Relaxed structures from a DFT study of these cases:
- pseudomorphic Fe on Cu(110)
- Fe (Im-3m)

They can include metastable forms and reference structures, such as a clean host or a free molecule. Learned potentials proposed many of the starting structures, and made any amorphous part.

Whole layers (Cu11Fe, net moment 3.3 μB), relaxed in r2SCAN+rVV10 with the first 3 atoms held:
12
Lattice="2.5177 0 0 0 3.5606 0 0 0 34.6" pbc="T T F"
Cu 0 0 2
Cu 1.259 1.78 3.259
Cu 0 0 4.518
Cu 1.259 1.78 5.775
Cu 0.001 0 7.041
Cu 1.26 1.78 8.293
Cu 0.001 0 9.563
Cu 1.261 1.78 10.811
Cu 0.001 0 12.087
Cu 1.262 1.78 13.332
Cu 0.019 0 14.649
Fe 1.232 1.78 15.866

Whole layers (Cu11Fe, net moment 3.1 μB), relaxed in PBEsol with the first 3 atoms held:
12
Lattice="2.52 0 0 0 3.5638 0 0 0 34.6311" pbc="T T F"
Cu 0 0 2.002
Cu 1.26 1.782 3.262
Cu 0 0 4.522
Cu 1.261 1.782 5.779
Cu 0.002 0 7.046
Cu 1.263 1.782 8.299
Cu 0.004 0 9.57
Cu 1.265 1.782 10.82
Cu 0.006 0 12.094
Cu 1.266 1.782 13.341
Cu 0.005 0 14.663
Fe 1.263 1.782 15.825

Whole layers (Cu11Fe, net moment 3.1 μB), relaxed in rev-vdW-DF2 with the first 3 atoms held:
12
Lattice="2.5511 0 0 0 3.6078 0 0 0 35.0588" pbc="T T F"
Cu 0 0 2.026
Cu 1.276 1.804 3.302
Cu 0 0 4.578
Cu 1.275 1.804 5.85
Cu 0 0 7.132
Cu 1.275 1.804 8.4
Cu 2.551 0 9.686
Cu 1.275 1.804 10.951
Cu 2.55 0 12.241
Cu 1.274 1.804 13.503
Cu 2.546 0 14.844
Fe 1.268 1.804 16.019

Whole layers (Cu11Fe, net moment 3.2 μB), relaxed in RPBE with the first 3 atoms held:
12
Lattice="2.5973 0 0 0 3.6731 0 0 0 35.6934" pbc="T T F"
Cu 0 0 2.063
Cu 1.299 1.837 3.362
Cu 0 0 4.661
Cu 1.298 1.837 5.957
Cu 2.597 0 7.264
Cu 1.298 1.837 8.556
Cu 2.596 0 9.866
Cu 1.298 1.837 11.155
Cu 2.596 0 12.469
Cu 1.297 1.837 13.755
Cu 2.594 0 15.126
Fe 1.293 1.837 16.316

Whole layers (Cu11Fe2, net moment 5.4 μB), relaxed in PBEsol with the first 3 atoms held:
13
Lattice="2.52 0 0 0 3.5638 0 0 0 34.6311" pbc="T T F"
Cu 0 0 2.002
Cu 1.26 1.782 3.262
Cu 0 0 4.522
Cu 1.26 1.782 5.779
Cu 0 0 7.04
Cu 1.26 1.782 8.297
Cu 0.001 0 9.56
Cu 1.261 1.782 10.817
Cu 0.001 0 12.078
Cu 1.261 1.782 13.344
Cu 0.001 0 14.59
Fe 1.261 1.782 15.924
Fe 0.001 0 17.094

Whole layers (Cu11Fe2, net moment 5.5 μB), relaxed in rev-vdW-DF2 with the first 3 atoms held:
13
Lattice="2.5511 0 0 0 3.6078 0 0 0 35.0588" pbc="T T F"
Cu 0 0 2.026
Cu 1.276 1.804 3.302
Cu 0 0 4.578
Cu 1.276 1.804 5.851
Cu 0 0 7.128
Cu 1.276 1.804 8.4
Cu 0 0 9.678
Cu 1.276 1.804 10.95
Cu 0 0 12.227
Cu 1.276 1.804 13.508
Cu 0 0 14.768
Fe 1.275 1.804 16.121
Fe 2.55 0 17.299

Whole layers (Cu11Fe2, net moment 5.7 μB), relaxed in RPBE with the first 3 atoms held:
13
Lattice="2.5973 0 0 0 3.6731 0 0 0 35.6934" pbc="T T F"
Cu 0 0 2.063
Cu 1.299 1.837 3.362
Cu 0 0 4.661
Cu 1.3 1.837 5.957
Cu 0.002 0 7.257
Cu 1.302 1.837 8.553
Cu 0.005 0 9.855
Cu 1.305 1.837 11.151
Cu 0.008 0 12.45
Cu 1.308 1.837 13.757
Cu 0.011 0 15.04
Fe 1.311 1.837 16.423
Fe 0.013 0 17.62

Whole layers (Cu11Fe2, net moment 5.9 μB), relaxed in r2SCAN+rVV10 with the first 3 atoms held:
13
Lattice="2.5177 0 0 0 3.5606 0 0 0 34.6" pbc="T T F"
Cu 0 0 2
Cu 1.259 1.78 3.259
Cu 0 0 4.518
Cu 1.259 1.78 5.775
Cu 0 0 7.037
Cu 1.259 1.78 8.293
Cu 0 0 9.555
Cu 1.259 1.78 10.812
Cu 0 0 12.072
Cu 1.259 1.78 13.341
Cu 0 0 14.584
Fe 1.259 1.78 15.943
Fe 0 0 17.171

Whole layers (Cu11Fe2, net moment 6 μB), relaxed in r2SCAN+rVV10 with the first 3 atoms held:
13
Lattice="2.5177 0 0 0 3.5606 0 0 0 34.6" pbc="T T F"
Cu 0 0 2
Cu 1.259 1.78 3.259
Cu 0 0 4.518
Cu 1.259 1.78 5.775
Cu 0 0 7.037
Cu 1.259 1.78 8.293
Cu 0 0 9.556
Cu 1.259 1.78 10.812
Cu 0 0 12.074
Cu 1.259 1.78 13.332
Cu 0 0 14.618
Fe 1.259 1.78 15.856
Fe 1.259 0 17.36

Whole layers (Cu11Fe2, net moment 6 μB), relaxed in r2SCAN+rVV10 with the first 3 atoms held:
13
Lattice="2.5177 0 0 0 3.5606 0 0 0 34.6" pbc="T T F"
Cu 0 0 2
Cu 1.259 1.78 3.259
Cu 0 0 4.518
Cu 1.259 1.78 5.776
Cu 0 0 7.038
Cu 1.259 1.78 8.294
Cu 0 0 9.555
Cu 1.259 1.78 10.817
Cu 0 0 12.061
Cu 1.259 1.78 13.365
Cu 0 0 14.529
Fe 0 1.78 16.072
Fe 1.259 0 17.201

Whole layers (Cu11Fe2, net moment 6.2 μB), relaxed in r2SCAN+rVV10 with the first 3 atoms held:
13
Lattice="2.5177 0 0 0 3.5606 0 0 0 34.6" pbc="T T F"
Cu 0 0 2
Cu 1.259 1.78 3.259
Cu 0 0 4.518
Cu 1.259 1.78 5.775
Cu 0 0 7.039
Cu 1.259 1.78 8.294
Cu 0 0 9.556
Cu 1.259 1.78 10.819
Cu 0 0 12.06
Cu 1.259 1.78 13.375
Cu 0 0 14.524
Fe 0 1.78 16.079
Fe 0 0 17.608

Whole layers (Cu11Fe3, net moment 7.7 μB), relaxed in PBEsol with the first 3 atoms held:
14
Lattice="2.52 0 0 0 3.5638 0 0 0 34.6311" pbc="T T F"
Cu 0 0 2.002
Cu 1.26 1.782 3.262
Cu 0 0 4.522
Cu 1.259 1.782 5.779
Cu 2.518 0 7.044
Cu 1.257 1.782 8.3
Cu 2.516 0 9.567
Cu 1.255 1.782 10.823
Cu 2.514 0 12.088
Cu 1.255 1.782 13.352
Cu 0.01 0 14.604
Fe 1.312 1.782 15.913
Fe 0.3 0 17.139
Fe 1.746 1.782 18.285

Whole layers (Cu11Fe3, net moment 7.9 μB), relaxed in rev-vdW-DF2 with the first 3 atoms held:
14
Lattice="2.5511 0 0 0 3.6078 0 0 0 35.0588" pbc="T T F"
Cu 0 0 2.026
Cu 1.276 1.804 3.302
Cu 0 0 4.578
Cu 1.275 1.804 5.851
Cu 2.549 0 7.134
Cu 1.273 1.804 8.405
Cu 2.549 0 9.688
Cu 1.272 1.804 10.96
Cu 2.548 0 12.24
Cu 1.273 1.804 13.521
Cu 0.013 0 14.787
Fe 1.336 1.804 16.114
Fe 0.318 0 17.347
Fe 1.782 1.804 18.5

Whole layers (Cu11Fe3, net moment 8.2 μB), relaxed in RPBE with the first 3 atoms held:
14
Lattice="2.5973 0 0 0 3.6731 0 0 0 35.6934" pbc="T T F"
Cu 0 0 2.063
Cu 1.299 1.837 3.362
Cu 0 0 4.661
Cu 1.299 1.837 5.957
Cu 0 0 7.263
Cu 1.299 1.837 8.557
Cu 0.001 0 9.864
Cu 1.3 1.837 11.158
Cu 0.002 0 12.463
Cu 1.302 1.837 13.766
Cu 0.02 0 15.061
Fe 1.374 1.837 16.41
Fe 0.336 0 17.68
Fe 1.818 1.837 18.853

Whole layers (Cu11Fe3, net moment 8.7 μB), relaxed in r2SCAN+rVV10 with the first 3 atoms held:
14
Lattice="2.5177 0 0 0 3.5606 0 0 0 34.6" pbc="T T F"
Cu 0 0 2
Cu 1.259 1.78 3.259
Cu 0 0 4.518
Cu 1.259 1.78 5.775
Cu 2.517 0 7.041
Cu 1.259 1.78 8.293
Cu 2.517 0 9.562
Cu 1.258 1.78 10.813
Cu 2.517 0 12.083
Cu 1.257 1.78 13.338
Cu 0.009 0 14.607
Fe 1.315 1.78 15.91
Fe 0.276 0 17.241
Fe 1.687 1.78 18.471

Whole layers (Cu11Fe3, net moment 8.9 μB), relaxed in r2SCAN+rVV10 with the first 3 atoms held:
14
Lattice="2.5177 0 0 0 3.5606 0 0 0 34.6" pbc="T T F"
Cu 0 0 2
Cu 1.259 1.78 3.259
Cu 0 0 4.518
Cu 1.259 1.78 5.775
Cu 0 0 7.04
Cu 1.259 1.78 8.292
Cu 0 0 9.561
Cu 1.259 1.78 10.81
Cu 0 0 12.082
Cu 1.259 1.78 13.326
Cu 0 0 14.637
Fe 1.259 1.78 15.84
Fe 1.259 0 17.325
Fe 1.259 1.78 18.797

Whole layers (Cu11Fe3, net moment 8.8 μB), relaxed in r2SCAN+rVV10 with the first 3 atoms held:
14
Lattice="2.5177 0 0 0 3.5606 0 0 0 34.6" pbc="T T F"
Cu 0 0 2
Cu 1.259 1.78 3.259
Cu 0 0 4.518
Cu 1.259 1.78 5.775
Cu 0 0 7.04
Cu 1.259 1.78 8.293
Cu 0 0 9.558
Cu 1.259 1.78 10.816
Cu 0 0 12.067
Cu 1.259 1.78 13.361
Cu 0 0 14.536
Fe 0 1.78 16.075
Fe 1.259 0 17.196
Fe 1.259 1.78 18.686

Whole layers (Cu11Fe3, net moment 8.9 μB), relaxed in r2SCAN+rVV10 with the first 3 atoms held:
14
Lattice="2.5177 0 0 0 3.5606 0 0 0 34.6" pbc="T T F"
Cu 0 0 2
Cu 1.259 1.78 3.259
Cu 0 0 4.518
Cu 1.259 1.78 5.775
Cu 0 0 7.039
Cu 1.259 1.78 8.292
Cu 0 0 9.558
Cu 1.259 1.78 10.815
Cu 0 0 12.063
Cu 1.259 1.78 13.364
Cu 0 0 14.527
Fe 0 1.78 16.059
Fe 0 0 17.601
Fe 1.259 1.78 18.707

Whole layers (Cu11Fe3, net moment 8.7 μB), relaxed in r2SCAN+rVV10 with the first 3 atoms held:
14
Lattice="2.5177 0 0 0 3.5606 0 0 0 34.6" pbc="T T F"
Cu 0 0 2
Cu 1.259 1.78 3.259
Cu 0 0 4.518
Cu 1.259 1.78 5.775
Cu 0 0 7.041
Cu 1.259 1.78 8.294
Cu 0.001 0 9.563
Cu 1.259 1.78 10.814
Cu 0 0 12.084
Cu 1.259 1.78 13.339
Cu 2.505 0 14.609
Fe 1.196 1.78 15.911
Fe 2.232 0 17.243
Fe 0.821 1.78 18.473

Whole layers (Cu11Fe, net moment 3 μB), relaxed in r2SCAN+rVV10 with the first 3 atoms held:
12
Lattice="2.5177 0 0 0 3.5606 0 0 0 34.6" pbc="T T F"
Cu 0 0 2
Cu 1.259 1.78 3.259
Cu 0 0 4.518
Cu 1.259 1.78 5.776
Cu 0 0 7.039
Cu 1.259 1.78 8.293
Cu 0 0 9.56
Cu 1.259 1.78 10.81
Cu 0 0 12.087
Cu 1.259 1.78 13.336
Fe 0 0 14.691
Cu 1.259 1.78 15.896

Whole layers (Cu11Fe, net moment 2.7 μB), relaxed in PBEsol with the first 3 atoms held:
12
Lattice="2.52 0 0 0 3.5638 0 0 0 34.6311" pbc="T T F"
Cu 0 0 2.002
Cu 1.26 1.782 3.262
Cu 0 0 4.522
Cu 1.26 1.782 5.78
Cu 0 0 7.045
Cu 1.26 1.782 8.301
Cu 0 0 9.569
Cu 1.26 1.782 10.821
Cu 0 0 12.098
Cu 1.26 1.782 13.347
Fe 0 0 14.669
Cu 1.26 1.782 15.85

Whole layers (Cu11Fe, net moment 2.7 μB), relaxed in rev-vdW-DF2 with the first 3 atoms held:
12
Lattice="2.5511 0 0 0 3.6078 0 0 0 35.0588" pbc="T T F"
Cu 0 0 2.026
Cu 1.276 1.804 3.302
Cu 0 0 4.578
Cu 1.276 1.804 5.851
Cu 0 0 7.132
Cu 1.276 1.804 8.402
Cu 0 0 9.687
Cu 1.276 1.804 10.953
Cu 0 0 12.247
Cu 1.276 1.804 13.51
Fe 0 0 14.845
Cu 1.276 1.804 16.048

Whole layers (Cu11Fe, net moment 2.9 μB), relaxed in RPBE with the first 3 atoms held:
12
Lattice="2.5973 0 0 0 3.6731 0 0 0 35.6934" pbc="T T F"
Cu 0 0 2.063
Cu 1.299 1.837 3.362
Cu 0 0 4.661
Cu 1.299 1.837 5.957
Cu 0 0 7.26
Cu 1.299 1.837 8.554
Cu 0 0 9.86
Cu 1.299 1.837 11.149
Cu 0 0 12.467
Cu 1.299 1.837 13.755
Fe 0 0 15.118
Cu 1.299 1.837 16.344
